Relaxed surfaces of PbSe2 (I4/mcm)

Miller indices refer to the conventional cell with roughly a = 6.4 Å, c = 7.7 Å. A slab's termination, or an adsorbate's site, needn't be the most stable one. Unless it was free, the lattice is the bulk crystal's, which may come from another functional.

A (112) slab (10 Pb and 20 Se atoms), relaxed in r2SCAN+rVV10:
30
Lattice="5.9747 0 0 0 9.1144 0 0 0 27.7444" pbc="T T F"
Se 4.2 6.836 7.242
Se 5.15 1.095 8.049
Se 5.15 3.463 8.049
Pb 2.494 4.618 8.065
Pb 2.494 9.053 8.065
Se 0.055 6.836 8.752
Se 1.824 2.279 10.174
Se 2.705 5.648 10.816
Se 2.705 8.023 10.816
Pb 5.703 0.023 10.861
Pb 5.703 4.534 10.861
Se 3.611 2.279 11.74
Se 5.267 6.836 13.122
Pb 3.204 0.044 13.872
Se 0.216 1.089 13.872
Se 0.216 3.468 13.872
Pb 3.204 4.514 13.872
Se 1.14 6.836 14.623
Se 2.796 2.279 16.005
Pb 0.705 0.023 16.883
Pb 0.705 4.534 16.883
Se 3.703 5.648 16.929
Se 3.703 8.023 16.929
Se 4.583 2.279 17.571
Se 0.377 6.836 18.992
Se 1.257 1.095 19.696
Se 1.257 3.463 19.696
Pb 3.913 4.618 19.679
Pb 3.913 9.053 19.679
Se 2.208 6.836 20.502

A (112) slab (10 Pb and 20 Se atoms), relaxed in r2SCAN+rVV10:
30
Lattice="5.9747 0 0 0 9.1144 0 0 0 29.1557" pbc="T T F"
Se 1.787 8.387 7.309
Pb 5.182 0.488 7.487
Se 1.888 1.661 7.546
Se 4.246 7.08 9.379
Pb 2.155 0.012 10.179
Se 4.961 1.165 10.238
Se 5.281 3.521 10.242
Pb 2.526 4.676 10.187
Se 0.058 6.724 10.93
Se 1.832 2.491 12.333
Se 2.601 5.661 12.926
Pb 5.627 4.53 13.069
Se 2.859 8.026 13.13
Pb 5.771 9.023 13.089
Se 3.627 2.148 13.867
Se 5.28 6.966 15.289
Se 0.073 1.089 16.026
Pb 3.135 0.092 16.067
Pb 3.279 4.585 16.087
Se 0.331 3.454 16.23
Se 1.099 6.623 16.822
Se 2.874 2.39 18.226
Se 3.625 5.593 18.914
Se 3.946 7.949 18.917
Pb 0.406 4.438 18.969
Pb 0.776 9.102 18.977
Se 4.661 2.035 19.777
Se 1.044 7.454 21.61
Pb 3.724 8.626 21.669
Se 1.145 0.727 21.847

A (001) slab (8 Pb and 16 Se atoms), relaxed in r2SCAN+rVV10:
24
Lattice="6.4448 0 0 0 6.4448 0 0 0 29.8755" pbc="T T F"
Pb 0 0 7.525
Se 4.156 0.741 9.169
Se 0.741 2.289 9.169
Se 5.703 4.156 9.169
Se 2.289 5.703 9.169
Pb 3.222 3.222 10.924
Pb 0 0 11.218
Se 2.5 0.949 12.996
Se 5.495 2.5 12.996
Se 0.949 3.945 12.996
Se 3.945 5.495 12.996
Pb 0 0 14.907
Pb 3.222 3.222 14.969
Se 4.172 0.722 16.88
Se 0.722 2.273 16.88
Se 5.722 4.172 16.88
Se 2.273 5.722 16.88
Pb 3.222 3.222 18.658
Pb 0 0 18.952
Se 2.481 0.933 20.707
Se 5.512 2.481 20.707
Se 0.933 3.964 20.707
Se 3.964 5.512 20.707
Pb 3.222 3.222 22.35

A (301) slab (12 Pb and 24 Se atoms), relaxed in r2SCAN+rVV10:
36
Lattice="6.4448 0 0 3.2224 12.0312 0 0 0 26.3869" pbc="T T F"
Se 4.189 11.381 7.42
Pb 5.961 8.914 7.681
Se 3.665 7.362 7.824
Se 5.639 3.129 8.154
Se 8.725 11.008 8.73
Pb 3.299 1.058 8.777
Pb 3.642 4.954 9.426
Se 7.289 6.835 9.355
Se 0.75 2.65 9.844
Se 5.714 10.571 10.185
Pb 3.012 8.477 10.442
Se 5.607 6.396 10.96
Se 4.088 2.148 11.403
Pb 6.4 0.079 11.549
Se 7.163 10.061 12.014
Se 2.424 5.938 12.354
Pb 6.602 3.879 12.576
Se 2.291 1.704 12.874
Se 4.154 9.734 13.513
Pb 6.287 7.559 13.811
Se 4.021 5.5 14.033
Se 5.727 1.378 14.373
Pb 6.49 11.359 14.838
Se 8.801 9.29 14.984
Se 7.283 5.042 15.426
Pb 3.433 2.961 15.945
Se 0.731 0.868 16.202
Se 5.695 8.789 16.543
Se 5.6 4.604 17.032
Pb 2.803 6.484 16.961
Pb 3.146 10.381 17.61
Se 4.165 0.43 17.657
Se 7.251 8.31 18.233
Se 2.78 4.076 18.563
Pb 6.929 2.524 18.705
Se 2.256 0.058 18.967

A (213) slab (12 Pb and 24 Se atoms), relaxed in r2SCAN+rVV10 with the first 12 atoms held:
36
Lattice="5.9747 0 0 -2.4988 13.9856 0 0 0 24.9835" pbc="T T F"
Pb -0.272 10.462 11.051
Se 2.715 9.396 11.281
Se 3.621 12.852 11.322
Se 1.809 3.618 11.741
Se 2.715 7.074 11.782
Pb -0.272 6.007 12.012
Pb -0.272 1.553 12.972
Se 2.715 0.486 13.202
Se 3.621 3.942 13.242
Se -0.689 8.694 13.662
Se 0.216 12.15 13.702
Pb 3.204 11.083 13.932
Pb 4.383 0.775 7.286
Se 2.253 2.553 7.44
Se -0.736 13.239 7.515
Se 4.281 7.427 8.03
Se -0.683 10.907 7.995
Pb 2.592 9.801 8.358
Pb 2.537 5.002 9.044
Se -0.694 4.237 9.434
Se 0.124 7.706 9.487
Se 1.856 12.503 9.801
Pb 1.996 0.95 9.902
Se 5.08 1.938 9.906
Se 0.351 5.622 15.078
Pb 3.434 6.61 15.081
Se 1.076 9.043 15.182
Se 0.149 3.323 15.55
Se 2.807 13.84 15.497
Pb 2.893 2.558 15.94
Pb 0.34 11.745 16.626
Se 1.149 0.133 16.954
Se 3.615 10.639 16.988
Se 3.178 5.007 17.544
Se 3.667 8.306 17.468
Pb 1.047 6.785 17.698
